Relaxed structures: Fm-3m CeO2(111) on R-3m TlErS2(0001)

2 cells of CeO2(111) on 2 of TlErS2(0001), with [10-1] along [11-20]; the film is strained by +2.9% and +2.9% in the plane and −2.9% along its normal. The learned potential PET-MAD placed the film on the substrate, for up to three pairs of terminations. DFT then relaxed up to 6 Å on each side of the interface, with the rest of the substrate held and the rest of the film rigid, and the same atoms of each slab alone.

The interface (12 Ce, 6 Er, 24 O, 12 S and 6 Tl atoms), relaxed in r2SCAN+rVV10:
60
Lattice="-1.9727 3.4168 0 -5.9181 -3.4168 0 0 0 53.76" pbc="T T F"
Tl -4.038 -0.051 6.743
S -2.01 -1.156 8.605
S -5.894 -1.118 8.67
Er -1.96 1.149 10.111
Er -3.962 -2.284 10.187
S -3.915 0.024 11.678
S -0.033 -0.014 11.657
Tl -5.918 -1.139 13.909
Tl -1.973 -1.139 13.909
S -3.945 -2.278 16.165
S -1.973 1.139 16.165
Er -3.945 0 17.643
Er 0 0 17.643
S -5.918 -1.139 19.122
S -1.973 -1.139 19.122
Tl -3.945 -2.278 21.378
Tl -1.973 1.139 21.378
S -5.909 -3.392 23.63
S -3.976 0.002 23.624
Er -5.945 -1.133 25.119
Er -1.969 -1.116 25.087
S -3.942 -2.251 26.588
S -1.994 1.149 26.557
Tl -3.888 0.059 28.411
O -5.916 -0.987 30.629
O -1.886 -0.979 30.626
Ce -3.909 -2.143 31.334
Ce -1.92 1.321 31.298
O -5.858 -3.24 32.087
O -3.918 0.138 32.058
O -3.891 -2.12 33.559
O -1.941 1.298 33.551
Ce -5.879 -3.258 34.327
Ce -3.896 0.16 34.32
O -5.876 -0.982 35.07
O -1.929 -0.977 35.075
O -5.876 -3.256 36.606
O -3.904 0.161 36.606
Ce -5.875 -0.978 37.358
Ce -1.93 -0.978 37.358
O -3.902 -2.117 38.11
O -1.93 1.3 38.11
O -5.876 -0.978 39.646
O -1.931 -0.978 39.646
Ce -3.903 -2.117 40.399
Ce -1.93 1.3 40.399
O -5.875 -3.256 41.151
O -3.902 0.161 41.151
O -3.903 -2.119 42.684
O -1.93 1.298 42.684
Ce -5.874 -3.253 43.428
Ce -3.901 0.164 43.428
O -5.875 -0.981 44.187
O -1.93 -0.981 44.187
O -5.875 -3.259 45.658
O -3.903 0.157 45.658
Ce -5.87 -0.982 46.433
Ce -1.925 -0.982 46.433
O -3.903 -2.121 47.108
O -1.93 1.296 47.108

The strained slab of Fm-3m CeO2(111) alone (12 Ce and 24 O atoms), relaxed in r2SCAN+rVV10:
36
Lattice="-1.9727 3.4168 0 -5.9181 -3.4168 0 0 0 30.24" pbc="T T F"
O -1.931 -0.984 6.867
O -5.917 -0.911 6.867
Ce -3.911 -2.115 7.563
Ce -1.969 1.354 7.563
O -5.91 -3.211 8.317
O -3.917 0.173 8.318
O -3.92 -2.101 9.801
O -1.96 1.339 9.801
Ce -5.903 -3.223 10.574
Ce -3.924 0.184 10.574
O -5.897 -0.953 11.326
O -1.955 -0.947 11.326
O -5.9 -3.228 12.859
O -3.927 0.189 12.859
Ce -1.953 -0.95 13.611
Ce -5.898 -0.95 13.611
O -3.926 -2.089 14.363
O -1.953 1.327 14.363
O -5.899 -0.951 15.899
O -1.954 -0.951 15.899
Ce -3.926 -2.089 16.652
Ce -1.953 1.328 16.652
O -5.898 -3.228 17.404
O -3.926 0.189 17.404
O -3.926 -2.091 18.937
O -1.953 1.325 18.937
Ce -5.897 -3.225 19.68
Ce -3.924 0.192 19.68
O -5.898 -0.953 20.44
O -1.953 -0.954 20.44
O -5.898 -3.232 21.91
O -3.926 0.185 21.91
Ce -5.893 -0.955 22.685
Ce -1.948 -0.955 22.685
O -3.926 -2.093 23.361
O -1.953 1.324 23.361
